Relaxed point defects in LiZnI3 (Cmc21)

Each is one defect in a periodic cell, named by the atoms that it adds and removes. Nearby atoms may have rearranged, and its site needn't be the most stable one. Unless it was free, the lattice is the bulk crystal's, which may come from another functional.

Li in place of one Zn atom (I60Li21Zn19, charge -1), relaxed in r2SCAN+rVV10:
100
Lattice="0 0 13.9857 -10.4882 -11.1356 0 10.4882 -11.1356 0" pbc="T T T"
Li -0.002 -18.312 0.047
Zn -4.167 -13.663 0.409
Li -0.007 -13.712 0.356
Zn 4.155 -13.67 0.413
Zn -2.102 -2.557 0.39
Zn 2.092 -2.557 0.388
I -2.107 -19.835 1.328
I 2.1 -19.83 1.331
I -4.203 -8.663 1.325
I -0.001 -8.682 1.323
I 4.2 -8.665 1.324
I -6.331 -12.405 1.395
I 6.319 -12.408 1.401
I -0.003 -1.263 1.391
I -2.176 -12.398 1.455
I 2.165 -12.399 1.455
I -4.239 -16.025 1.564
I 4.229 -16.032 1.569
I -2.082 -4.897 1.569
I 2.078 -4.896 1.568
I -0.004 -16.086 1.666
Li -2.045 -14.896 3.258
Li 2.033 -14.896 3.258
Li -6.286 -14.974 3.397
Li 6.279 -14.976 3.398
Li -0.003 -3.845 3.406
Zn -2.103 -19.637 3.878
Zn 2.099 -19.637 3.88
Zn -4.199 -8.543 3.882
Zn -0.003 -8.549 3.879
Zn 4.195 -8.543 3.881
I -4.205 -13.589 4.822
I 4.197 -13.594 4.824
I -0.004 -13.53 4.829
I -2.093 -2.444 4.819
I 2.086 -2.444 4.819
I -0.003 -20.947 4.884
I -6.296 -9.832 4.884
I -2.101 -9.834 4.891
I 2.096 -9.834 4.89
I 6.292 -9.834 4.884
I -2.123 -17.325 5.07
I 2.12 -17.324 5.069
I -4.186 -6.213 5.072
I -0.003 -6.215 5.069
I 4.181 -6.211 5.07
Li -0.002 -18.371 6.88
Li -2.104 -7.272 6.907
Li 2.1 -7.271 6.905
Li -6.313 -7.239 6.911
Li 6.307 -7.238 6.909
Zn -4.194 -13.689 7.373
Zn -0.004 -13.683 7.381
Zn 4.184 -13.693 7.375
Zn -2.106 -2.556 7.378
Zn 2.097 -2.552 7.377
I -2.098 -19.791 8.327
I 2.092 -19.795 8.328
I -4.202 -8.662 8.319
I -0.002 -8.664 8.32
I 4.199 -8.663 8.318
I -6.305 -12.389 8.377
I -2.117 -12.371 8.354
I 2.107 -12.374 8.353
I 6.295 -12.394 8.381
I -0.004 -1.257 8.371
I -0.008 -16.029 8.519
I -4.192 -16.006 8.584
I 4.182 -16.008 8.587
I -2.103 -4.886 8.569
I 2.095 -4.884 8.563
Li -6.28 -14.965 10.42
Li 6.272 -14.965 10.423
Li -2.031 -14.91 10.445
Li 2.022 -14.911 10.445
Li -0.003 -3.847 10.412
Zn -2.094 -19.651 10.889
Zn 2.09 -19.653 10.889
Zn -4.186 -8.551 10.882
Zn -0.002 -8.573 10.884
Zn 4.184 -8.553 10.88
I -0.004 -13.555 11.713
I -4.223 -13.576 11.828
I 4.214 -13.578 11.831
I -2.09 -2.449 11.814
I 2.082 -2.447 11.813
I -0.003 -20.98 11.865
I -2.101 -9.866 11.88
I 2.097 -9.866 11.876
I -6.295 -9.842 11.868
I 6.292 -9.843 11.867
I -2.091 -17.341 12.082
I 2.086 -17.342 12.08
I -4.189 -6.222 12.061
I -0.002 -6.235 12.057
I 4.186 -6.223 12.058
Li -6.31 -7.254 13.914
Li -2.102 -7.279 13.908
Li 2.099 -7.278 13.908
Li 6.306 -7.252 13.914

One Li vacancy (I60Li19Zn20, charge -1), relaxed in r2SCAN+rVV10:
99
Lattice="0 0 13.9857 -10.4882 -11.1356 0 10.4882 -11.1356 0" pbc="T T T"
Zn 0 -13.763 0.432
Zn -4.189 -13.711 0.411
Zn 4.189 -13.709 0.409
Zn -2.096 -2.565 0.411
Zn 2.097 -2.566 0.412
I 2.062 -19.815 1.349
I -4.21 -8.67 1.34
I 0.005 -8.675 1.335
I 4.218 -8.673 1.346
I -2.052 -19.816 1.35
I -6.297 -12.408 1.406
I -2.105 -12.385 1.386
I 2.106 -12.386 1.385
I 6.299 -12.409 1.404
I 0.002 -1.275 1.407
I -4.197 -16.029 1.595
I 0.001 -16.048 1.572
I 4.2 -16.029 1.592
I -2.092 -4.901 1.594
I 2.099 -4.902 1.594
Li -6.275 -14.997 3.427
Li -2.043 -15.017 3.397
Li 2.048 -15.016 3.396
Li 6.279 -14.996 3.424
Li 0.002 -3.853 3.43
Zn -2.089 -19.707 3.858
Zn 2.108 -19.704 3.854
Zn -4.212 -8.568 3.893
Zn 0.003 -8.565 3.895
Zn 4.224 -8.573 3.899
I -4.177 -13.594 4.829
I 0 -13.556 4.844
I 4.181 -13.592 4.827
I -2.103 -2.458 4.836
I 2.105 -2.462 4.837
I 0.012 -20.984 4.928
I -6.272 -9.856 4.923
I -2.092 -9.856 4.892
I 2.099 -9.857 4.893
I 6.289 -9.857 4.928
I -2.1 -17.381 5.091
I 2.106 -17.379 5.09
I -4.192 -6.239 5.089
I 0.001 -6.238 5.091
I 4.196 -6.242 5.091
Li 0.003 -18.423 6.935
Li -6.311 -7.284 6.934
Li -2.103 -7.284 6.93
Li 2.108 -7.286 6.931
Li 6.317 -7.284 6.936
Zn -4.2 -13.712 7.385
Zn 0 -13.706 7.395
Zn 4.199 -13.711 7.383
Zn -2.096 -2.577 7.393
Zn 2.096 -2.58 7.395
I -4.191 -8.675 8.34
I 0.003 -8.683 8.334
I 4.199 -8.676 8.342
I -2.098 -19.808 8.354
I 2.103 -19.807 8.351
I -6.301 -12.413 8.391
I -2.107 -12.408 8.399
I 2.109 -12.408 8.399
I 6.3 -12.413 8.389
I 0.001 -1.288 8.393
I -4.202 -16.027 8.583
I 0.002 -16.025 8.584
I 4.205 -16.026 8.579
I -2.098 -4.904 8.587
I 2.1 -4.908 8.587
Li -6.278 -15.006 10.443
Li 6.281 -15.002 10.44
Li 0.002 -3.86 10.432
Li -2.089 -15.015 10.458
Li 2.094 -15.014 10.457
Zn -2.027 -19.641 10.929
Zn 2.039 -19.643 10.928
Zn -4.225 -8.566 10.902
Zn 0.007 -8.576 10.897
Zn 4.237 -8.562 10.905
I 0.005 -21.06 11.817
I -4.199 -13.578 11.837
I 0.001 -13.551 11.847
I 4.201 -13.577 11.836
I -2.099 -2.472 11.836
I 2.103 -2.473 11.837
I -2.099 -9.858 11.884
I 2.111 -9.855 11.893
I -6.309 -9.849 11.886
I 6.318 -9.846 11.887
I -2.099 -17.344 12.066
I 2.106 -17.344 12.064
I -4.192 -6.24 12.087
I 0.003 -6.245 12.082
I 4.199 -6.24 12.093
Li -6.405 -7.293 13.922
Li -2.114 -7.283 13.923
Li 2.122 -7.284 13.925
Li 6.413 -7.3 13.934
